Relaxed surfaces of Pb2AuPd5 (P4/mmm)

Miller indices refer to the conventional cell with roughly a = 4.1 Å, c = 8.2 Å. A slab's termination, or an adsorbate's site, needn't be the most stable one. Unless it was free, the lattice is the bulk crystal's, which may come from another functional.

A (112) slab (4 Au, 8 Pb and 20 Pd atoms), relaxed in r2SCAN:
32
Lattice="5.9123 0 0 0 9.8859 0 0 0 21.5414" pbc="T T F"
Pb 0 6.355 6.925
Pb 2.956 1.361 7.137
Au 2.956 6.349 7.166
Pd 1.464 3.843 7.312
Pd 4.448 3.843 7.312
Pd 1.487 8.769 7.331
Pd 4.425 8.769 7.331
Pd 0 1.366 7.359
Pd 1.49 2.102 9.609
Pd 4.422 2.102 9.609
Au 0 4.631 9.56
Pb 2.956 4.576 9.562
Pd 1.475 7.038 9.589
Pd 4.437 7.038 9.589
Pb 0 9.505 9.599
Pd 2.956 9.523 9.61
Pd 1.466 5.294 11.932
Pd 4.446 5.294 11.932
Pd 0 7.76 11.932
Pb 2.956 7.778 11.942
Pd 1.481 0.358 11.952
Pd 4.431 0.358 11.952
Pb 0 2.82 11.98
Au 2.956 2.766 11.981
Pd 1.492 3.554 14.229
Pd 4.42 3.554 14.229
Pd 2.956 6.031 14.183
Pd 1.469 8.514 14.211
Pd 4.443 8.514 14.211
Au 0 1.047 14.375
Pb 0 6.036 14.404
Pb 2.956 1.041 14.616

A (112) slab with H added as an adsorbate (8 Au, 1 H, 16 Pb and 40 Pd atoms), relaxed in r2SCAN with the first 32 atoms held:
65
Lattice="5.9123 9.8859 0 -5.9123 9.8859 0 0 0 21.5414" pbc="T T F"
Pb 0 6.355 5.675
Pb 0 16.241 5.675
Au -2.956 6.349 5.916
Au 2.956 6.349 5.916
Pb -2.956 11.247 5.887
Pb 2.956 11.247 5.887
Pd 0 1.366 6.109
Pd -1.464 3.843 6.062
Pd 1.464 3.843 6.062
Pd -4.425 8.769 6.081
Pd -1.487 8.769 6.081
Pd 1.487 8.769 6.081
Pd 4.425 8.769 6.081
Pd 0 11.251 6.109
Pd -1.464 13.729 6.062
Pd 1.464 13.729 6.062
Au 0 4.631 8.31
Pd -1.475 7.038 8.339
Pd 1.475 7.038 8.339
Pb 0 9.505 8.349
Pb -2.956 14.462 8.312
Au 0 14.517 8.31
Pb 2.956 14.462 8.312
Pd -1.475 16.924 8.339
Pd 1.475 16.924 8.339
Pb 0 19.39 8.349
Pd -2.956 9.523 8.36
Pd 2.956 9.523 8.36
Pd -4.422 11.988 8.359
Pd -1.49 11.988 8.359
Pd 1.49 11.988 8.359
Pd 4.422 11.988 8.359
Pb -0.003 2.825 10.724
Pd -1.473 5.298 10.686
Pd 1.467 5.301 10.68
Pb -2.956 7.784 10.687
Pd -0.012 7.765 10.693
Pb 2.956 7.787 10.69
Pd -4.429 10.245 10.712
Pd -1.483 10.245 10.712
Pd 1.478 10.245 10.702
Pd 4.434 10.245 10.702
Au -2.956 12.663 10.729
Pb 0.003 12.711 10.724
Au 2.956 12.653 10.731
Pd -1.467 15.187 10.68
Pd 1.473 15.184 10.686
Pd 0.012 17.651 10.693
Pd 2.956 6.049 12.933
Pd -1.493 3.555 12.975
Pd 1.481 3.572 12.98
Pd -2.956 6.035 12.986
Pd -4.415 8.519 13.026
Pd -1.497 8.519 13.026
Pd 1.467 8.522 12.965
Pd 4.445 8.522 12.965
Pd 1.493 13.441 12.975
Pd -1.481 13.458 12.98
Au -0.001 1.045 13.119
Pb 0.014 6.044 13.144
Au 0.001 10.931 13.119
Pb -0.014 15.93 13.144
Pb -2.956 10.991 13.333
Pb 2.956 10.935 13.364
H -2.956 7.667 13.8

A (112) slab with H added as an adsorbate (8 Au, 1 H, 16 Pb and 40 Pd atoms), relaxed in r2SCAN with the first 32 atoms held:
65
Lattice="5.9123 9.8859 0 -5.9123 9.8859 0 0 0 21.5414" pbc="T T F"
Pb 0 6.355 5.675
Pb 0 16.241 5.675
Au -2.956 6.349 5.916
Au 2.956 6.349 5.916
Pb -2.956 11.247 5.887
Pb 2.956 11.247 5.887
Pd 0 1.366 6.109
Pd -1.464 3.843 6.062
Pd 1.464 3.843 6.062
Pd -4.425 8.769 6.081
Pd -1.487 8.769 6.081
Pd 1.487 8.769 6.081
Pd 4.425 8.769 6.081
Pd 0 11.251 6.109
Pd -1.464 13.729 6.062
Pd 1.464 13.729 6.062
Au 0 4.631 8.31
Pd -1.475 7.038 8.339
Pd 1.475 7.038 8.339
Pb 0 9.505 8.349
Pb -2.956 14.462 8.312
Au 0 14.517 8.31
Pb 2.956 14.462 8.312
Pd -1.475 16.924 8.339
Pd 1.475 16.924 8.339
Pb 0 19.39 8.349
Pd -2.956 9.523 8.36
Pd 2.956 9.523 8.36
Pd -4.422 11.988 8.359
Pd -1.49 11.988 8.359
Pd 1.49 11.988 8.359
Pd 4.422 11.988 8.359
Pb -0.005 2.825 10.716
Pd -1.466 5.298 10.681
Pd 1.47 5.299 10.698
Pb -2.956 7.783 10.691
Pd 0.001 7.762 10.683
Pb 2.956 7.795 10.68
Pd -4.435 10.248 10.706
Pd -1.477 10.248 10.706
Pd 1.477 10.249 10.694
Pd 4.436 10.249 10.694
Au -2.956 12.635 10.746
Pb 0.005 12.71 10.716
Au 2.956 12.651 10.732
Pd -1.47 15.185 10.698
Pd 1.466 15.184 10.681
Pd -0.001 17.648 10.683
Pd -2.956 6.034 12.933
Pd 1.471 3.537 13.032
Pd -1.484 3.558 12.973
Pd 2.956 6.084 12.99
Pd -4.448 8.516 12.963
Pd -1.464 8.516 12.963
Pd 1.469 8.522 12.954
Pd 4.443 8.522 12.954
Pd -1.471 13.423 13.032
Pd 1.484 13.443 12.973
Au -0.002 1.057 13.121
Au 0.002 10.943 13.121
Pb -0.029 6.051 13.16
Pb 0.029 15.937 13.16
Pb -2.956 10.887 13.394
Pb 2.956 10.931 13.362
H -2.956 14.292 13.535

A (112) slab with S added as an adsorbate (8 Au, 16 Pb, 40 Pd and 1 S atoms), relaxed in r2SCAN with the first 32 atoms held:
65
Lattice="5.9123 9.8859 0 -5.9123 9.8859 0 0 0 21.5414" pbc="T T F"
Pb 0 6.355 5.675
Pb 0 16.241 5.675
Au -2.956 6.349 5.916
Au 2.956 6.349 5.916
Pb -2.956 11.247 5.887
Pb 2.956 11.247 5.887
Pd 0 1.366 6.109
Pd -1.464 3.843 6.062
Pd 1.464 3.843 6.062
Pd -4.425 8.769 6.081
Pd -1.487 8.769 6.081
Pd 1.487 8.769 6.081
Pd 4.425 8.769 6.081
Pd 0 11.251 6.109
Pd -1.464 13.729 6.062
Pd 1.464 13.729 6.062
Au 0 4.631 8.31
Pd -1.475 7.038 8.339
Pd 1.475 7.038 8.339
Pb 0 9.505 8.349
Pb -2.956 14.462 8.312
Au 0 14.517 8.31
Pb 2.956 14.462 8.312
Pd -1.475 16.924 8.339
Pd 1.475 16.924 8.339
Pb 0 19.39 8.349
Pd -2.956 9.523 8.36
Pd 2.956 9.523 8.36
Pd -4.422 11.988 8.359
Pd -1.49 11.988 8.359
Pd 1.49 11.988 8.359
Pd 4.422 11.988 8.359
Pb -0.005 2.821 10.735
Pd -1.475 5.3 10.69
Pd 1.47 5.296 10.664
Pb -2.956 7.783 10.72
Pd -0.012 7.763 10.701
Pb 2.956 7.789 10.694
Pd -4.43 10.235 10.717
Pd -1.482 10.235 10.717
Pd 1.479 10.247 10.694
Pd 4.433 10.247 10.694
Au -2.956 12.652 10.728
Pb 0.005 12.707 10.735
Au 2.956 12.654 10.728
Pd -1.47 15.182 10.664
Pd 1.475 15.186 10.69
Pd 0.012 17.649 10.701
Pd 2.956 6.044 12.919
Pd -1.496 3.548 12.98
Pd 1.489 3.586 12.974
Pd -2.956 6.001 13.016
Pd 1.487 8.544 12.963
Pd 4.426 8.544 12.963
Pd 1.496 13.434 12.98
Pd -1.489 13.472 12.974
Au -0.008 1.057 13.127
Pd -4.475 8.537 13.062
Pd -1.438 8.537 13.062
Au 0.008 10.943 13.127
Pb 0.042 6.041 13.161
Pb -0.042 15.927 13.161
Pb -2.956 11.012 13.378
Pb 2.956 10.95 13.393
S -2.956 7.681 14.66

A (112) slab with S added as an adsorbate (8 Au, 16 Pb, 40 Pd and 1 S atoms), relaxed in r2SCAN with the first 32 atoms held:
65
Lattice="5.9123 9.8859 0 -5.9123 9.8859 0 0 0 21.5414" pbc="T T F"
Pb 0 6.355 5.675
Pb 0 16.241 5.675
Au -2.956 6.349 5.916
Au 2.956 6.349 5.916
Pb -2.956 11.247 5.887
Pb 2.956 11.247 5.887
Pd 0 1.366 6.109
Pd -1.464 3.843 6.062
Pd 1.464 3.843 6.062
Pd -4.425 8.769 6.081
Pd -1.487 8.769 6.081
Pd 1.487 8.769 6.081
Pd 4.425 8.769 6.081
Pd 0 11.251 6.109
Pd -1.464 13.729 6.062
Pd 1.464 13.729 6.062
Au 0 4.631 8.31
Pd -1.475 7.038 8.339
Pd 1.475 7.038 8.339
Pb 0 9.505 8.349
Pb -2.956 14.462 8.312
Au 0 14.517 8.31
Pb 2.956 14.462 8.312
Pd -1.475 16.924 8.339
Pd 1.475 16.924 8.339
Pb 0 19.39 8.349
Pd -2.956 9.523 8.36
Pd 2.956 9.523 8.36
Pd -4.422 11.988 8.359
Pd -1.49 11.988 8.359
Pd 1.49 11.988 8.359
Pd 4.422 11.988 8.359
Pd -1.461 5.294 10.679
Pd 1.461 5.294 10.679
Pb -2.954 7.777 10.676
Pd 0 7.779 10.661
Pb 2.954 7.777 10.676
Pd -4.44 10.259 10.742
Pd -1.484 10.256 10.688
Pd 1.484 10.256 10.688
Pd 4.44 10.259 10.742
Au -2.968 12.672 10.745
Pb 0 12.711 10.725
Au 2.968 12.672 10.745
Pd -1.462 15.188 10.676
Pd 1.462 15.188 10.676
Pd 0 17.656 10.658
Pb 0 2.813 10.777
Pd -2.966 6.033 12.92
Pd 2.966 6.033 12.92
Pd -4.435 8.449 12.93
Pd 4.435 8.449 12.93
Pd -1.457 8.524 12.941
Pd 1.457 8.524 12.941
Pd -1.469 13.461 12.978
Pd 1.469 13.461 12.978
Pd -1.548 3.594 13.053
Pd 1.548 3.594 13.053
Pb 0 6.079 13.137
Au 0 10.95 13.119
Pb 0 15.913 13.156
Au 0 0.868 13.278
Pb -2.921 10.918 13.346
Pb 2.921 10.918 13.346
S 0 2.827 14.686
